Relaxed structures from a DFT study of OSiO adsorbed on Ir(111)

They can include metastable forms and reference structures, such as a clean host or a free molecule. Learned potentials proposed many of the starting structures, and made any amorphous part.

A slab (Ir96O2Si), relaxed in rev-vdW-DF2 with the first 64 atoms held:
99
Lattice="10.9144 0 0 -5.4572 9.4522 0 0 0 27.5" pbc="T T F"
Ir 1.364 0.788 6
Ir 4.093 0.788 6
Ir 6.822 0.788 6
Ir 9.55 0.788 6
Ir 0 3.151 6
Ir 2.729 3.151 6
Ir 5.457 3.151 6
Ir 8.186 3.151 6
Ir -1.364 5.514 6
Ir 1.364 5.514 6
Ir 4.093 5.514 6
Ir 6.822 5.514 6
Ir -2.729 7.877 6
Ir 0 7.877 6
Ir 2.729 7.877 6
Ir 5.457 7.877 6
Ir 0 0 8.228
Ir 2.729 0 8.228
Ir 5.457 0 8.228
Ir 8.186 0 8.228
Ir -1.364 2.363 8.228
Ir 1.364 2.363 8.228
Ir 4.093 2.363 8.228
Ir 6.822 2.363 8.228
Ir -2.729 4.726 8.228
Ir 0 4.726 8.228
Ir 2.729 4.726 8.228
Ir 5.457 4.726 8.228
Ir -4.093 7.089 8.228
Ir -1.364 7.089 8.228
Ir 1.364 7.089 8.228
Ir 4.093 7.089 8.228
Ir 0 1.575 10.456
Ir 2.729 1.575 10.456
Ir 5.457 1.575 10.456
Ir 8.186 1.575 10.456
Ir -1.364 3.938 10.456
Ir 1.364 3.938 10.456
Ir 4.093 3.938 10.456
Ir 6.822 3.938 10.456
Ir -2.729 6.301 10.456
Ir 0 6.301 10.456
Ir 2.729 6.301 10.456
Ir 5.457 6.301 10.456
Ir -4.093 8.665 10.456
Ir -1.364 8.665 10.456
Ir 1.364 8.665 10.456
Ir 4.093 8.665 10.456
Ir 1.364 0.788 12.684
Ir 4.093 0.788 12.684
Ir 6.822 0.788 12.684
Ir 9.55 0.788 12.684
Ir 0 3.151 12.684
Ir 2.729 3.151 12.684
Ir 5.457 3.151 12.684
Ir 8.186 3.151 12.684
Ir -1.364 5.514 12.684
Ir 1.364 5.514 12.684
Ir 4.093 5.514 12.684
Ir 6.822 5.514 12.684
Ir -2.729 7.877 12.684
Ir 0 7.877 12.684
Ir 2.729 7.877 12.684
Ir 5.457 7.877 12.684
Ir -1.361 2.362 14.899
Ir 1.366 2.371 14.891
Ir 4.093 2.36 14.894
Ir 6.828 2.361 14.892
Ir -2.719 4.725 14.893
Ir 0.012 4.734 14.902
Ir 2.732 4.742 14.917
Ir 5.464 4.723 14.895
Ir -4.089 7.086 14.901
Ir -1.352 7.088 14.896
Ir 1.367 7.087 14.935
Ir 4.076 7.075 14.931
Ir -2.719 9.444 14.894
Ir 0.017 9.438 14.92
Ir 2.715 9.433 14.935
Ir 5.453 9.444 14.889
Ir 0.011 1.565 17.079
Ir 2.732 1.568 17.075
Ir 5.455 1.599 17.073
Ir 8.212 1.594 17.078
Ir -1.353 3.929 17.082
Ir 1.369 3.897 17.068
Ir 4.122 3.901 17.075
Ir 6.84 3.932 17.079
Ir -2.72 6.293 17.081
Ir 5.503 6.294 17.078
Ir -4.088 8.663 17.08
Ir -1.393 8.67 17.07
Ir 4.137 8.674 17.075
Ir 2.825 6.231 17.153
Ir -0.051 6.265 17.166
Ir 1.357 8.755 17.15
Si 1.223 6.984 18.983
O 2.596 6.167 19.259
O 1.203 8.583 19.256

A slab (Ir96O2Si), relaxed in rev-vdW-DF2 with the first 64 atoms held:
99
Lattice="10.9144 0 0 -5.4572 9.4522 0 0 0 27.5" pbc="T T F"
Ir 1.364 0.788 6
Ir 4.093 0.788 6
Ir 6.822 0.788 6
Ir 9.55 0.788 6
Ir 0 3.151 6
Ir 2.729 3.151 6
Ir 5.457 3.151 6
Ir 8.186 3.151 6
Ir -1.364 5.514 6
Ir 1.364 5.514 6
Ir 4.093 5.514 6
Ir 6.822 5.514 6
Ir -2.729 7.877 6
Ir 0 7.877 6
Ir 2.729 7.877 6
Ir 5.457 7.877 6
Ir 0 0 8.228
Ir 2.729 0 8.228
Ir 5.457 0 8.228
Ir 8.186 0 8.228
Ir -1.364 2.363 8.228
Ir 1.364 2.363 8.228
Ir 4.093 2.363 8.228
Ir 6.822 2.363 8.228
Ir -2.729 4.726 8.228
Ir 0 4.726 8.228
Ir 2.729 4.726 8.228
Ir 5.457 4.726 8.228
Ir -4.093 7.089 8.228
Ir -1.364 7.089 8.228
Ir 1.364 7.089 8.228
Ir 4.093 7.089 8.228
Ir 0 1.575 10.456
Ir 2.729 1.575 10.456
Ir 5.457 1.575 10.456
Ir 8.186 1.575 10.456
Ir -1.364 3.938 10.456
Ir 1.364 3.938 10.456
Ir 4.093 3.938 10.456
Ir 6.822 3.938 10.456
Ir -2.729 6.301 10.456
Ir 0 6.301 10.456
Ir 2.729 6.301 10.456
Ir 5.457 6.301 10.456
Ir -4.093 8.665 10.456
Ir -1.364 8.665 10.456
Ir 1.364 8.665 10.456
Ir 4.093 8.665 10.456
Ir 1.364 0.788 12.684
Ir 4.093 0.788 12.684
Ir 6.822 0.788 12.684
Ir 9.55 0.788 12.684
Ir 0 3.151 12.684
Ir 2.729 3.151 12.684
Ir 5.457 3.151 12.684
Ir 8.186 3.151 12.684
Ir -1.364 5.514 12.684
Ir 1.364 5.514 12.684
Ir 4.093 5.514 12.684
Ir 6.822 5.514 12.684
Ir -2.729 7.877 12.684
Ir 0 7.877 12.684
Ir 2.729 7.877 12.684
Ir 5.457 7.877 12.684
Ir 0.003 0.003 14.889
Ir -1.36 2.367 14.894
Ir 1.368 2.367 14.898
Ir 4.1 2.356 14.894
Ir 6.822 2.355 14.894
Ir -2.72 4.729 14.894
Ir 0.006 4.727 14.888
Ir 2.73 4.727 14.892
Ir 5.462 4.724 14.894
Ir -4.083 7.086 14.896
Ir -1.351 7.089 14.924
Ir 1.361 7.087 14.926
Ir 4.091 7.086 14.898
Ir -2.71 9.443 14.921
Ir 2.718 9.442 14.918
Ir 0.005 9.427 14.963
Ir 0.007 1.575 17.075
Ir 2.727 1.597 17.074
Ir 5.468 1.62 17.081
Ir 8.204 1.592 17.074
Ir -1.355 3.935 17.078
Ir 1.374 3.932 17.077
Ir 4.107 3.933 17.079
Ir 6.833 3.932 17.08
Ir -2.752 6.275 17.074
Ir 2.776 6.27 17.076
Ir 5.47 6.295 17.078
Ir -4.111 8.662 17.072
Ir 4.132 8.664 17.072
Ir 0.015 6.246 17.157
Ir -1.43 8.697 17.157
Ir 1.449 8.688 17.152
Si 0.01 7.65 19.019
O -1.382 8.448 19.259
O 1.405 8.446 19.255

A slab (Ir96O2Si), relaxed in rev-vdW-DF2 with the first 64 atoms held:
99
Lattice="10.9144 0 0 -5.4572 9.4522 0 0 0 27.5" pbc="T T F"
Ir 1.364 0.788 6
Ir 4.093 0.788 6
Ir 6.822 0.788 6
Ir 9.55 0.788 6
Ir 0 3.151 6
Ir 2.729 3.151 6
Ir 5.457 3.151 6
Ir 8.186 3.151 6
Ir -1.364 5.514 6
Ir 1.364 5.514 6
Ir 4.093 5.514 6
Ir 6.822 5.514 6
Ir -2.729 7.877 6
Ir 0 7.877 6
Ir 2.729 7.877 6
Ir 5.457 7.877 6
Ir 0 0 8.228
Ir 2.729 0 8.228
Ir 5.457 0 8.228
Ir 8.186 0 8.228
Ir -1.364 2.363 8.228
Ir 1.364 2.363 8.228
Ir 4.093 2.363 8.228
Ir 6.822 2.363 8.228
Ir -2.729 4.726 8.228
Ir 0 4.726 8.228
Ir 2.729 4.726 8.228
Ir 5.457 4.726 8.228
Ir -4.093 7.089 8.228
Ir -1.364 7.089 8.228
Ir 1.364 7.089 8.228
Ir 4.093 7.089 8.228
Ir 0 1.575 10.456
Ir 2.729 1.575 10.456
Ir 5.457 1.575 10.456
Ir 8.186 1.575 10.456
Ir -1.364 3.938 10.456
Ir 1.364 3.938 10.456
Ir 4.093 3.938 10.456
Ir 6.822 3.938 10.456
Ir -2.729 6.301 10.456
Ir 0 6.301 10.456
Ir 2.729 6.301 10.456
Ir 5.457 6.301 10.456
Ir -4.093 8.665 10.456
Ir -1.364 8.665 10.456
Ir 1.364 8.665 10.456
Ir 4.093 8.665 10.456
Ir 1.364 0.788 12.684
Ir 4.093 0.788 12.684
Ir 6.822 0.788 12.684
Ir 9.55 0.788 12.684
Ir 0 3.151 12.684
Ir 2.729 3.151 12.684
Ir 5.457 3.151 12.684
Ir 8.186 3.151 12.684
Ir -1.364 5.514 12.684
Ir 1.364 5.514 12.684
Ir 4.093 5.514 12.684
Ir 6.822 5.514 12.684
Ir -2.729 7.877 12.684
Ir 0 7.877 12.684
Ir 2.729 7.877 12.684
Ir 5.457 7.877 12.684
Ir -1.36 2.357 14.895
Ir 1.37 2.362 14.9
Ir 4.095 2.368 14.896
Ir 6.826 2.363 14.902
Ir -2.727 4.723 14.895
Ir 0.006 4.725 14.896
Ir 2.739 4.748 14.935
Ir 5.457 4.73 14.892
Ir -4.09 7.092 14.885
Ir -1.359 7.087 14.903
Ir 1.39 7.08 14.934
Ir 4.102 7.089 14.93
Ir -5.448 9.442 14.889
Ir -2.731 9.446 14.905
Ir 0.007 9.447 14.898
Ir 2.732 9.443 14.892
Ir 0.011 1.573 17.083
Ir 2.742 1.571 17.08
Ir 5.469 1.57 17.083
Ir 8.2 1.57 17.08
Ir -1.353 3.928 17.077
Ir 1.359 3.913 17.078
Ir 4.118 3.903 17.074
Ir 6.835 3.931 17.081
Ir -2.715 6.292 17.082
Ir -0.016 6.288 17.079
Ir 5.518 6.267 17.127
Ir -4.064 8.667 17.084
Ir -1.354 8.661 17.081
Ir 1.356 8.684 17.076
Ir 4.1 8.711 17.124
Ir 2.7 6.276 17.158
Si 4.441 7.263 19.096
O 3.006 6.444 19.154
O 5.317 7.785 20.261

A slab (Ir96O2Si), relaxed in rev-vdW-DF2 with the first 64 atoms held:
99
Lattice="10.9144 0 0 -5.4572 9.4522 0 0 0 27.5" pbc="T T F"
Ir 1.364 0.788 6
Ir 4.093 0.788 6
Ir 6.822 0.788 6
Ir 9.55 0.788 6
Ir 0 3.151 6
Ir 2.729 3.151 6
Ir 5.457 3.151 6
Ir 8.186 3.151 6
Ir -1.364 5.514 6
Ir 1.364 5.514 6
Ir 4.093 5.514 6
Ir 6.822 5.514 6
Ir -2.729 7.877 6
Ir 0 7.877 6
Ir 2.729 7.877 6
Ir 5.457 7.877 6
Ir 0 0 8.228
Ir 2.729 0 8.228
Ir 5.457 0 8.228
Ir 8.186 0 8.228
Ir -1.364 2.363 8.228
Ir 1.364 2.363 8.228
Ir 4.093 2.363 8.228
Ir 6.822 2.363 8.228
Ir -2.729 4.726 8.228
Ir 0 4.726 8.228
Ir 2.729 4.726 8.228
Ir 5.457 4.726 8.228
Ir -4.093 7.089 8.228
Ir -1.364 7.089 8.228
Ir 1.364 7.089 8.228
Ir 4.093 7.089 8.228
Ir 0 1.575 10.456
Ir 2.729 1.575 10.456
Ir 5.457 1.575 10.456
Ir 8.186 1.575 10.456
Ir -1.364 3.938 10.456
Ir 1.364 3.938 10.456
Ir 4.093 3.938 10.456
Ir 6.822 3.938 10.456
Ir -2.729 6.301 10.456
Ir 0 6.301 10.456
Ir 2.729 6.301 10.456
Ir 5.457 6.301 10.456
Ir -4.093 8.665 10.456
Ir -1.364 8.665 10.456
Ir 1.364 8.665 10.456
Ir 4.093 8.665 10.456
Ir 1.364 0.788 12.684
Ir 4.093 0.788 12.684
Ir 6.822 0.788 12.684
Ir 9.55 0.788 12.684
Ir 0 3.151 12.684
Ir 2.729 3.151 12.684
Ir 5.457 3.151 12.684
Ir 8.186 3.151 12.684
Ir -1.364 5.514 12.684
Ir 1.364 5.514 12.684
Ir 4.093 5.514 12.684
Ir 6.822 5.514 12.684
Ir -2.729 7.877 12.684
Ir 0 7.877 12.684
Ir 2.729 7.877 12.684
Ir 5.457 7.877 12.684
Ir 0.002 0.011 14.899
Ir 2.731 0.013 14.902
Ir 6.824 2.348 14.899
Ir -1.362 2.358 14.908
Ir 4.097 2.358 14.911
Ir -2.724 4.722 14.896
Ir 0.012 4.72 14.903
Ir 2.729 4.716 14.898
Ir 5.464 4.723 14.894
Ir -4.09 7.094 14.893
Ir -1.378 7.112 14.852
Ir 1.369 7.073 14.906
Ir 4.11 7.109 14.852
Ir 0.025 9.43 14.942
Ir 2.707 9.427 14.946
Ir 1.368 2.399 14.961
Ir -0.106 6.278 17.037
Ir 2.858 6.264 17.036
Ir 0.006 1.568 17.091
Ir 2.744 1.567 17.096
Ir 5.475 1.559 17.095
Ir 8.19 1.56 17.09
Ir -1.381 3.911 17.087
Ir 4.138 3.911 17.083
Ir 6.836 3.924 17.075
Ir -2.732 6.294 17.068
Ir 5.483 6.298 17.07
Ir -4.083 8.657 17.081
Ir -1.38 8.66 17.075
Ir 4.129 8.658 17.078
Ir 1.378 3.942 17.241
Ir 1.378 8.618 17.248
Si 1.376 6.286 18.867
O 1.376 7.848 19.324
O 1.38 4.74 19.354
